Relaxed surfaces of InAl4P5 (Cmc21)

Miller indices refer to the conventional cell with roughly a = 19.6 Å, b = 6.8 Å, c = 6.5 Å. A slab's termination, or an adsorbate's site, needn't be the most stable one. Unless it was free, the lattice is the bulk crystal's, which may come from another functional.

A (100) slab (16 Al, 4 In and 20 P atoms), relaxed in r2SCAN with the first 16 atoms held:
40
Lattice="6.4429 0 0 0 6.7893 0 0 0 31.9368" pbc="T T F"
Al 6.438 1.131 13.005
Al 3.216 5.658 13.005
P 4.04 1.104 13.061
P 0.819 5.685 13.061
P 0.833 2.305 14.879
P 4.055 4.485 14.879
Al 3.206 2.28 14.952
Al 6.428 4.509 14.952
In 6.418 1.166 16.985
P 3.88 1.281 16.985
P 0.659 5.508 16.985
In 3.196 5.623 16.985
Al 3.206 2.28 19.017
Al 6.428 4.509 19.017
P 0.833 2.305 19.091
P 4.055 4.485 19.091
P 0.539 1.974 6.985
P 3.76 4.816 6.985
In 2.879 2.551 7.559
In 6.1 4.238 7.559
Al 6.429 1.139 9.124
Al 3.208 5.651 9.124
P 4.04 1.085 9.269
P 0.818 5.705 9.269
P 0.804 2.281 11.079
P 4.026 4.508 11.079
Al 3.208 2.262 11.162
Al 6.43 4.527 11.162
P 4.024 1.119 20.928
Al 6.429 1.128 20.945
P 0.803 5.671 20.928
Al 3.207 5.661 20.945
Al 3.226 2.235 22.91
P 0.805 2.291 22.877
P 4.027 4.498 22.877
Al 0.005 4.554 22.91
Al 6.183 0.778 24.317
Al 2.962 6.011 24.317
P 3.991 1.194 24.884
P 0.769 5.595 24.884

A (100) slab (16 Al, 4 In and 20 P atoms), relaxed in r2SCAN:
40
Lattice="6.4429 0 0 0 6.7893 0 0 0 32.1138" pbc="T T F"
P 0.813 2.205 7.109
P 4.034 4.584 7.109
Al 3.003 2.617 7.662
Al 6.224 4.172 7.662
P 4.08 1.077 9.037
P 0.859 5.712 9.037
Al 0.023 1.14 9.051
Al 3.245 5.649 9.051
P 0.68 2.107 11.133
P 3.902 4.682 11.133
In 3.224 2.224 11.173
In 0.002 4.565 11.173
Al 0.016 1.122 13.172
Al 3.237 5.667 13.172
P 4.086 1.082 13.266
P 0.864 5.707 13.266
P 0.846 2.292 15.071
Al 3.242 2.263 15.133
Al 0.021 4.526 15.133
P 4.068 4.497 15.071
Al 0.021 1.132 16.981
P 4.068 1.102 17.043
P 0.846 5.687 17.043
Al 3.242 5.658 16.981
P 0.864 2.312 18.848
P 4.086 4.477 18.848
Al 3.237 2.272 18.942
Al 0.016 4.517 18.942
In 0.002 1.171 20.941
In 3.224 5.619 20.941
P 3.902 1.287 20.981
P 0.68 5.502 20.981
P 0.859 2.318 23.077
Al 3.245 2.255 23.063
Al 0.023 4.535 23.063
P 4.08 4.472 23.077
Al 6.224 0.777 24.452
Al 3.003 6.012 24.452
P 4.034 1.189 25.005
P 0.813 5.6 25.005

A (110) slab (16 Al, 4 In and 20 P atoms), relaxed in r2SCAN with the first 16 atoms held:
40
Lattice="6.4429 0 0 0 10.3851 0 0 0 26.3099" pbc="T T F"
P 4.055 8.751 10.995
Al 6.428 8.829 10.994
P 0.659 0.691 11.274
In 3.196 0.728 11.382
P 4.04 5.179 12.245
Al 6.438 5.24 12.253
P 0.819 7.425 12.724
Al 3.216 7.364 12.716
In 6.418 1.491 13.586
P 3.88 1.528 13.695
Al 3.206 3.776 13.975
P 0.833 3.853 13.974
P 4.04 8.147 14.811
Al 6.438 8.104 14.854
Al 3.206 10.319 15.303
P 0.833 10.258 15.351
P 3.768 9.561 7.054
P 0.795 1.766 7.429
In 6.146 9.926 7.611
Al 2.928 1.112 7.963
P 3.97 5.879 8.257
Al 3.284 8.059 8.825
Al 6.121 6.056 8.926
P 0.86 8.055 8.9
Al 0.009 2.264 9.593
P 4.056 2.358 9.592
Al 3.246 4.564 10.054
P 0.831 4.443 10.16
P 4.065 4.564 16.039
Al 0.006 4.405 16.155
P 0.822 6.632 16.555
Al 3.239 6.727 16.576
P 4.084 0.605 17.433
In 2.897 2.823 17.419
Al 0.065 0.719 17.472
P 0.525 2.987 17.962
Al 6.198 7.863 18.25
Al 2.937 9.302 18.581
P 4.014 7.286 18.732
P 0.772 9.673 19.232

A (510) slab (32 Al, 8 In and 40 P atoms), relaxed in r2SCAN:
80
Lattice="6.4429 0 0 0 19.6066 0 0 0 25.8746" pbc="T T F"
P 0.764 0.119 6.935
P 0.531 15.523 6.962
P 0.767 3.977 7.164
P 0.778 7.878 7.16
P 0.777 11.724 7.199
Al 2.868 0.093 7.724
In 2.854 15.621 7.678
Al 2.931 3.967 7.771
Al 2.922 7.842 7.85
Al 2.926 11.703 7.865
Al 0.102 1.977 8.222
P 4.116 2.003 8.211
Al 0.12 5.93 8.311
In 0.073 17.669 8.266
P 4.111 5.892 8.406
Al 0.135 9.792 8.382
P 4.116 9.776 8.433
Al 0.1 13.662 8.355
P 4.119 13.603 8.511
P 3.941 17.762 8.471
P 0.695 1.817 10.541
P 0.878 6.001 10.575
In 3.234 1.921 10.672
Al 3.248 5.943 10.666
P 0.866 9.836 10.687
Al 3.263 9.832 10.698
P 0.859 13.742 10.654
P 0.866 17.598 10.745
Al 3.257 13.693 10.756
Al 3.24 17.61 10.757
Al 0.051 7.874 11.741
P 4.116 7.878 11.697
In 0.045 3.934 11.778
P 4.1 11.746 11.832
Al 0.06 11.796 11.759
Al 0.054 15.658 11.819
P 4.092 15.656 11.808
Al 0.049 19.538 11.806
P 3.945 4.038 11.867
P 4.113 19.485 11.895
P 0.879 0.009 14.043
P 0.724 7.717 14.008
P 0.892 11.877 13.979
Al 3.273 3.881 14.133
In 3.266 7.821 14.097
Al 3.271 11.824 14.069
P 0.87 15.706 14.067
Al 3.275 15.704 14.056
Al 3.281 19.566 14.115
P 0.895 3.877 14.177
Al 0.018 13.752 15.118
P 4.088 13.763 15.129
Al 0.036 17.669 15.119
Al 0.042 1.923 15.176
P 4.088 1.918 15.188
Al 0.027 5.812 15.209
In 0.013 9.834 15.202
P 4.08 17.619 15.22
P 4.1 5.754 15.299
P 3.917 9.938 15.333
P 0.894 1.979 17.442
P 0.719 13.6 17.404
P 0.897 17.759 17.364
Al 3.357 1.963 17.492
P 0.889 5.863 17.469
Al 3.321 17.7 17.519
Al 3.341 5.825 17.564
In 3.294 13.692 17.609
P 0.894 9.752 17.664
Al 3.324 9.778 17.653
Al 6.148 0.052 18.01
Al 6.144 3.913 18.024
Al 6.153 7.788 18.104
Al 6.089 11.662 18.151
In 6.075 15.74 18.196
P 3.999 0.031 18.675
P 3.999 3.877 18.714
P 3.989 7.778 18.71
P 3.986 11.636 18.94
P 3.752 15.838 18.913

A (310) slab (24 Al, 6 In and 30 P atoms), relaxed in r2SCAN:
60
Lattice="6.4429 0 0 0 14.1435 0 0 0 28.3081" pbc="T T F"
P 0.811 0.754 6.986
Al 2.932 0.4 7.755
P 3.825 12.424 7.796
P 0.775 4.433 8.084
In 6.215 12.98 8.175
P 4.115 2.236 8.635
Al 0.1 2.262 8.665
Al 2.939 4.248 8.677
P 0.789 8.195 8.999
Al 0.118 6.038 9.674
Al 2.946 8.013 9.659
P 4.111 5.972 9.751
Al 3.24 11.922 10.019
P 0.858 11.864 10.181
Al 0.064 9.669 10.674
P 4.087 9.776 10.682
P 0.693 1.504 10.872
In 3.241 1.574 11.011
P 4.095 13.422 11.681
Al 0.034 13.514 11.678
P 0.873 5.564 11.891
Al 3.246 5.495 11.962
In 0.041 3.266 12.582
P 3.939 3.355 12.678
P 0.859 9.273 12.912
Al 3.256 9.297 12.879
P 4.106 7.15 13.408
Al 0.04 7.11 13.465
Al 3.268 13.016 13.864
P 0.87 13.058 13.852
Al 0.046 10.904 14.444
P 4.091 10.862 14.456
Al 3.262 2.667 14.843
P 0.884 2.627 14.9
Al 0.034 0.48 15.429
P 4.08 0.504 15.396
P 0.717 6.422 15.63
In 3.262 6.511 15.726
Al 0.025 4.282 16.346
P 4.095 4.213 16.417
Al 3.256 10.406 16.63
P 0.873 10.499 16.627
In 0.019 8.203 17.297
P 3.914 8.273 17.436
P 0.865 0.001 17.626
Al 3.285 0.108 17.634
P 4.08 12.057 18.127
Al 0.019 11.999 18.289
Al 6.167 1.764 18.649
Al 3.34 3.739 18.635
P 0.89 3.805 18.557
P 4.011 1.582 19.309
Al 6.16 5.529 19.631
Al 3.322 7.515 19.644
P 0.893 7.542 19.673
In 2.994 10.94 20.133
P 3.997 5.344 20.224
P 0.603 11.497 20.512
Al 6.153 9.377 20.553
P 4.032 9.023 21.322

A (010) slab (32 Al, 8 In and 40 P atoms), relaxed in r2SCAN:
80
Lattice="6.4429 0 0 0 19.6292 0 0 0 25.7388" pbc="T T F"
P 3.981 2.124 6.951
P 3.981 17.506 6.951
P 3.995 5.891 7.062
P 3.759 9.815 7.096
P 3.995 13.739 7.062
Al 6.1 2.022 7.692
In 6.117 9.815 7.679
Al 6.1 17.607 7.692
Al 6.134 5.825 7.764
Al 6.134 13.804 7.764
P 0.723 0 8.158
In 3.314 0 8.169
Al 3.339 3.97 8.264
Al 3.322 7.802 8.268
Al 3.322 11.828 8.268
Al 3.339 15.66 8.264
P 0.881 3.904 8.391
P 0.901 7.721 8.376
P 0.901 11.909 8.376
P 0.881 15.726 8.391
P 4.099 7.72 10.535
P 4.099 11.909 10.535
P 4.082 3.917 10.568
Al 0.03 7.785 10.616
Al 0.03 11.844 10.616
P 4.082 15.712 10.568
In 0.014 0 10.664
P 3.917 0 10.691
Al 0.035 3.969 10.659
Al 0.035 15.66 10.659
P 0.72 9.815 11.593
Al 3.272 2.016 11.729
Al 3.281 5.841 11.715
In 3.263 9.815 11.693
Al 3.281 13.788 11.715
Al 3.272 17.614 11.729
P 0.895 2.091 11.797
P 0.877 5.894 11.777
P 0.877 13.735 11.777
P 0.895 17.538 11.797
P 4.116 2.091 13.942
P 4.116 17.538 13.942
Al 0.051 2.016 14.009
Al 0.06 5.841 14.024
P 4.099 5.894 13.962
In 0.042 9.815 14.046
P 4.099 13.735 13.962
Al 0.06 13.788 14.024
Al 0.051 17.614 14.009
P 3.941 9.815 14.146
P 0.695 0 15.048
In 3.236 0 15.075
Al 3.257 3.969 15.08
Al 3.251 7.785 15.123
Al 3.251 11.844 15.123
Al 3.257 15.66 15.08
P 0.861 3.917 15.171
P 0.877 7.72 15.204
P 0.877 11.909 15.204
P 0.861 15.712 15.171
P 4.102 3.904 17.348
P 4.102 15.726 17.348
P 4.123 7.721 17.362
P 4.123 11.909 17.362
Al 0.118 3.97 17.475
Al 0.101 7.802 17.471
Al 0.101 11.828 17.471
Al 0.118 15.66 17.475
In 0.093 0 17.57
P 3.945 0 17.581
Al 2.879 2.022 18.047
Al 2.912 5.825 17.975
Al 2.912 13.804 17.975
Al 2.879 17.607 18.047
In 2.896 9.815 18.06
P 0.538 9.815 18.643
P 0.773 5.891 18.677
P 0.773 13.739 18.677
P 0.76 2.124 18.788
P 0.76 17.506 18.788

A (530) slab (48 Al, 12 In and 60 P atoms), relaxed in r2SCAN:
120
Lattice="6.4429 0 0 0 33.9858 0 0 0 24.4023" pbc="T T F"
P 0.607 31.702 6.925
P 4.062 22.721 6.984
P 0.835 11.58 7.096
P 4.047 2.228 7.177
P 0.831 4.658 7.237
P 3.825 8.97 7.182
P 4.058 15.744 7.183
P 0.833 18.128 7.195
P 0.854 25.048 7.242
P 4.074 29.143 7.161
In 2.962 31.318 7.602
In 6.211 9.412 7.698
Al 2.966 11.033 7.738
Al 6.215 23.073 7.685
Al 6.22 29.713 7.735
Al 6.221 2.696 7.778
Al 3.012 4.181 7.816
Al 6.234 16.179 7.809
Al 3.015 17.691 7.779
Al 3.054 24.629 7.763
Al 0.054 12.487 9.123
P 4.101 12.531 9.135
P 0.703 21.459 9.092
In 3.255 21.549 9.096
In 0.014 32.826 9.141
P 0.88 1.248 9.24
Al 3.276 1.225 9.17
Al 3.255 7.909 9.206
Al 3.283 14.762 9.182
Al 0.051 19.175 9.156
Al 0.081 26.082 9.208
Al 3.304 28.293 9.219
Al 0.065 5.615 9.252
P 4.089 5.671 9.28
P 0.867 14.727 9.313
P 4.098 19.143 9.253
P 4.111 26.048 9.302
P 0.884 28.333 9.289
P 3.916 32.924 9.327
P 0.872 7.841 9.356
P 4.102 2.355 11.108
P 0.704 11.251 11.065
Al 0.042 2.299 11.217
P 4.098 8.905 11.208
In 3.251 11.309 11.232
P 4.084 15.843 11.18
Al 0.047 15.905 11.239
Al 3.269 18.098 11.237
P 0.863 18.155 11.18
P 0.889 25.074 11.208
P 4.096 29.442 11.174
Al 3.261 31.678 11.25
P 0.866 4.544 11.253
Al 3.272 4.578 11.253
Al 0.034 8.982 11.26
In 0.033 22.672 11.258
P 3.929 22.72 11.293
Al 3.265 24.993 11.274
Al 0.056 29.404 11.27
P 0.881 31.626 11.254
P 0.708 1.067 13.109
In 3.255 1.116 13.145
Al 3.255 14.806 13.143
Al 0.05 19.21 13.149
P 4.087 19.243 13.15
P 4.103 26.147 13.148
Al 3.278 28.369 13.132
Al 0.044 32.78 13.128
P 4.084 5.633 13.222
Al 0.048 5.689 13.165
P 0.863 7.944 13.222
Al 3.268 7.882 13.163
In 0.029 12.479 13.17
P 0.876 14.883 13.194
Al 3.264 21.488 13.185
Al 0.039 26.095 13.153
P 0.875 28.331 13.229
P 4.11 32.699 13.194
P 3.926 12.536 13.337
P 0.881 21.432 13.294
P 4.094 15.947 15.046
P 0.877 4.645 15.149
P 4.089 9.061 15.09
P 0.867 18.116 15.123
P 0.694 24.85 15.075
P 4.105 29.44 15.113
P 0.89 31.725 15.1
Al 3.272 4.612 15.246
Al 0.062 9.025 15.22
Al 0.033 15.879 15.196
Al 3.286 18.172 15.15
P 4.101 22.54 15.162
Al 0.055 22.562 15.232
Al 0.083 29.48 15.184
Al 3.302 31.691 15.194
In 0.034 2.238 15.306
P 3.925 2.328 15.31
P 0.879 11.257 15.268
Al 3.275 11.301 15.279
In 3.236 24.947 15.262
Al 6.236 6.096 16.623
Al 3.013 7.608 16.594
Al 6.234 19.606 16.586
Al 2.999 21.092 16.624
Al 6.276 33.144 16.64
Al 2.994 0.714 16.717
Al 6.188 12.754 16.665
In 2.99 14.376 16.705
Al 2.999 28.06 16.667
In 6.184 26.455 16.8
P 4.055 5.659 17.207
P 0.836 8.044 17.219
P 0.604 14.817 17.22
P 4.053 19.13 17.165
P 0.825 21.56 17.225
P 0.852 28.631 17.241
P 4.075 32.725 17.161
P 4.056 12.208 17.306
P 0.84 1.067 17.418
P 3.829 26.071 17.477
